Relaxed structures from a DFT study of the step SiH4(g) → SiH3* + H* (at two bonded surface atoms (bare Ge and bare Ge)) on otherwise H-covered Ge(110)

They can include metastable forms, forms that only their symmetry keeps from distorting, and reference structures, such as a clean host or a free molecule. Many lattices were held, and may come from another functional. Learned potentials proposed many of the starting structures, and made any amorphous part.

A slab (60 Ge, 26 H and 1 Si atoms), relaxed in r2SCAN+rVV10 with the first 24 atoms held:
87
Lattice="12.0007 0 0 0 11.3144 0 0 0 22" pbc="T T F"
H 0 0.889 4.75
H 4 0.889 4.75
H 8.001 0.889 4.75
H 2 3.354 4.75
H 6 3.354 4.75
H 10.001 3.354 4.75
H 0 6.546 4.75
H 4 6.546 4.75
H 8.001 6.546 4.75
H 2 9.011 4.75
H 6 9.011 4.75
H 10.001 9.011 4.75
Ge 0 0 6.007
Ge 4 0 6.007
Ge 8.001 0 6.007
Ge 2 4.243 6.007
Ge 6 4.243 6.007
Ge 10.001 4.243 6.007
Ge 0 5.657 6.007
Ge 4 5.657 6.007
Ge 8.001 5.657 6.007
Ge 2 9.9 6.007
Ge 6 9.9 6.007
Ge 10.001 9.9 6.007
Ge 0.001 1.414 7.991
Ge 4.001 1.413 7.993
Ge 8 1.415 7.99
Ge 2.001 2.828 7.99
Ge 5.999 2.829 7.992
Ge 10.001 2.828 7.99
Ge 0.002 7.072 7.99
Ge 4 7.069 7.999
Ge 8 7.07 7.991
Ge 2.001 8.485 7.99
Ge 6 8.484 7.99
Ge 10 8.483 7.99
Ge 2.001 4.239 9.987
Ge 5.998 4.242 9.989
Ge 10.003 4.245 9.982
Ge 0.003 5.66 9.985
Ge 4 5.662 10.007
Ge 8 5.658 9.989
Ge 2 9.895 9.987
Ge 6 9.894 9.987
Ge 9.998 9.893 9.986
Ge 4.001 11.31 9.988
Ge 8 11.313 9.984
Ge 11.998 11.309 9.984
Ge 4.002 1.402 11.989
Ge 8.006 1.425 11.971
Ge 11.993 1.407 11.978
Ge 1.996 2.81 11.971
Ge 5.997 2.827 11.983
Ge 10.003 2.836 11.977
Ge 3.996 7.079 12.017
Ge 7.999 7.067 11.991
Ge 11.999 7.067 11.987
Ge 1.994 8.489 11.99
Ge 6.004 8.489 11.992
Ge 9.999 8.485 11.988
Ge 8.018 0.012 13.95
Ge 2 4.237 13.937
Ge 5.98 4.255 13.959
Ge 9.996 4.255 13.961
Ge 0.003 5.633 13.959
Ge 7.988 5.635 13.967
Ge 3.983 5.652 14.004
Ge 1.996 9.919 13.966
Ge 6.029 9.934 13.957
Ge 10.002 9.919 13.963
Ge -0.001 11.308 13.965
Ge 4.008 11.293 13.976
H 4.004 0.89 15.229
H 8.017 0.915 15.209
H 11.997 0.902 15.219
H 1.997 3.347 15.201
H 10.001 3.344 15.215
H 5.98 3.359 15.217
H 0.006 6.538 15.216
H 7.986 6.54 15.226
H 1.971 9.01 15.22
H 6.09 9.039 15.216
H 9.99 9.021 15.225
Si 3.817 6.645 16.171
H 4.366 8.016 16.275
H 2.388 6.666 16.572
H 4.559 5.754 17.102

A slab (60 Ge, 26 H and 1 Si atoms), relaxed in rev-vdW-DF2 with the first 24 atoms held:
87
Lattice="12.0007 0 0 0 11.3144 0 0 0 22" pbc="T T F"
H 0 0.889 4.75
H 4 0.889 4.75
H 8.001 0.889 4.75
H 2 3.354 4.75
H 6 3.354 4.75
H 10.001 3.354 4.75
H 0 6.546 4.75
H 4 6.546 4.75
H 8.001 6.546 4.75
H 2 9.011 4.75
H 6 9.011 4.75
H 10.001 9.011 4.75
Ge 0 0 6.007
Ge 4 0 6.007
Ge 8.001 0 6.007
Ge 2 4.243 6.007
Ge 6 4.243 6.007
Ge 10.001 4.243 6.007
Ge 0 5.657 6.007
Ge 4 5.657 6.007
Ge 8.001 5.657 6.007
Ge 2 9.9 6.007
Ge 6 9.9 6.007
Ge 10.001 9.9 6.007
Ge 0.001 1.403 8.037
Ge 4 1.401 8.039
Ge 7.998 1.403 8.036
Ge 2.002 2.841 8.036
Ge 5.998 2.842 8.036
Ge 10 2.839 8.035
Ge 0.002 7.062 8.034
Ge 4 7.057 8.045
Ge 7.999 7.059 8.036
Ge 2.002 8.496 8.034
Ge 5.999 8.495 8.034
Ge 9.999 8.494 8.034
Ge 4.003 0.008 10.084
Ge 7.999 0.007 10.078
Ge 11.998 0.004 10.078
Ge 2.004 4.231 10.081
Ge 5.996 4.233 10.082
Ge 10.003 4.239 10.073
Ge 0.004 5.672 10.078
Ge 4 5.677 10.107
Ge 7.999 5.669 10.083
Ge 2.002 9.886 10.08
Ge 5.999 9.881 10.081
Ge 9.998 9.882 10.079
Ge 4.003 1.39 12.135
Ge 8.008 1.416 12.11
Ge 11.993 1.397 12.119
Ge 1.997 2.825 12.115
Ge 5.998 2.842 12.125
Ge 10.005 2.853 12.117
Ge 8 7.054 12.135
Ge 11.998 7.054 12.13
Ge 1.993 8.504 12.133
Ge 6.004 8.503 12.138
Ge 9.999 8.498 12.131
Ge 3.995 7.067 12.173
Ge 8.02 0.033 14.148
Ge 2.009 4.224 14.133
Ge 11.997 0.012 14.163
Ge 5.976 4.243 14.152
Ge 9.998 4.239 14.163
Ge 0.01 5.641 14.157
Ge 7.984 5.645 14.167
Ge 3.985 5.66 14.212
Ge 1.992 9.908 14.164
Ge 6.033 9.924 14.158
Ge 10.001 9.905 14.163
Ge 4.007 11.307 14.179
H 4.003 0.956 15.422
H 8.02 0.989 15.395
H 11.994 0.973 15.406
H 2 3.284 15.379
H 5.977 3.298 15.392
H 10.002 3.271 15.401
H 0.013 6.599 15.402
H 7.979 6.604 15.414
H 1.956 8.947 15.407
H 6.106 8.977 15.406
H 9.989 8.954 15.414
Si 3.82 6.673 16.39
H 4.376 8.054 16.487
H 2.38 6.693 16.796
H 4.572 5.776 17.325

A slab (60 Ge, 26 H and 1 Si atoms), relaxed in PBEsol with the first 24 atoms held:
87
Lattice="12.0007 0 0 0 11.3144 0 0 0 22" pbc="T T F"
H 0 0.889 4.75
H 4 0.889 4.75
H 8.001 0.889 4.75
H 2 3.354 4.75
H 6 3.354 4.75
H 10.001 3.354 4.75
H 0 6.546 4.75
H 4 6.546 4.75
H 8.001 6.546 4.75
H 2 9.011 4.75
H 6 9.011 4.75
H 10.001 9.011 4.75
Ge 0 0 6.007
Ge 4 0 6.007
Ge 8.001 0 6.007
Ge 2 4.243 6.007
Ge 6 4.243 6.007
Ge 10.001 4.243 6.007
Ge 0 5.657 6.007
Ge 4 5.657 6.007
Ge 8.001 5.657 6.007
Ge 2 9.9 6.007
Ge 6 9.9 6.007
Ge 10.001 9.9 6.007
Ge 0 1.411 8.004
Ge 4 1.41 8.006
Ge 7.999 1.411 8.004
Ge 2.001 2.833 8.002
Ge 5.998 2.834 8.005
Ge 10 2.832 8.003
Ge 0.002 7.069 8.003
Ge 4.001 7.066 8.012
Ge 8 7.067 8.004
Ge 2.002 8.489 8.003
Ge 6 8.488 8.003
Ge 10 8.488 8.003
Ge 4.002 0.003 10.02
Ge 7.998 0.005 10.018
Ge 11.996 0 10.013
Ge 2.002 4.238 10.014
Ge 6 4.24 10.018
Ge 10.003 4.244 10.012
Ge 0.003 5.666 10.016
Ge 4.001 5.666 10.036
Ge 8 5.665 10.02
Ge 2.001 9.895 10.014
Ge 5.999 9.89 10.018
Ge 9.996 9.891 10.015
Ge 4.003 1.403 12.034
Ge 8.005 1.421 12.023
Ge 11.993 1.403 12.025
Ge 1.996 2.817 12.015
Ge 5.998 2.837 12.031
Ge 10.004 2.842 12.025
Ge 8 7.066 12.037
Ge 11.999 7.067 12.034
Ge 1.994 8.497 12.033
Ge 6.003 8.494 12.04
Ge 10 8.492 12.034
Ge 3.995 7.075 12.063
Ge 8.016 0.011 14.017
Ge 2.007 4.235 13.994
Ge 5.981 4.259 14.017
Ge 10.001 4.254 14.025
Ge 0.012 5.634 14.019
Ge 7.99 5.639 14.026
Ge 1.999 9.913 14.027
Ge 6.025 9.93 14.022
Ge 10.002 9.914 14.026
Ge 0 11.307 14.025
Ge 4.006 11.299 14.032
Ge 3.985 5.654 14.065
H 4.001 0.914 15.289
H 8.018 0.934 15.278
H 11.998 0.922 15.281
H 2 3.324 15.252
H 5.981 3.345 15.272
H 10.003 3.321 15.279
H 0.024 6.557 15.281
H 7.988 6.565 15.287
H 1.988 8.976 15.281
H 6.064 9.014 15.286
H 9.992 8.991 15.288
Si 3.806 6.677 16.217
H 4.431 8.034 16.316
H 2.354 6.776 16.582
H 4.483 5.757 17.19
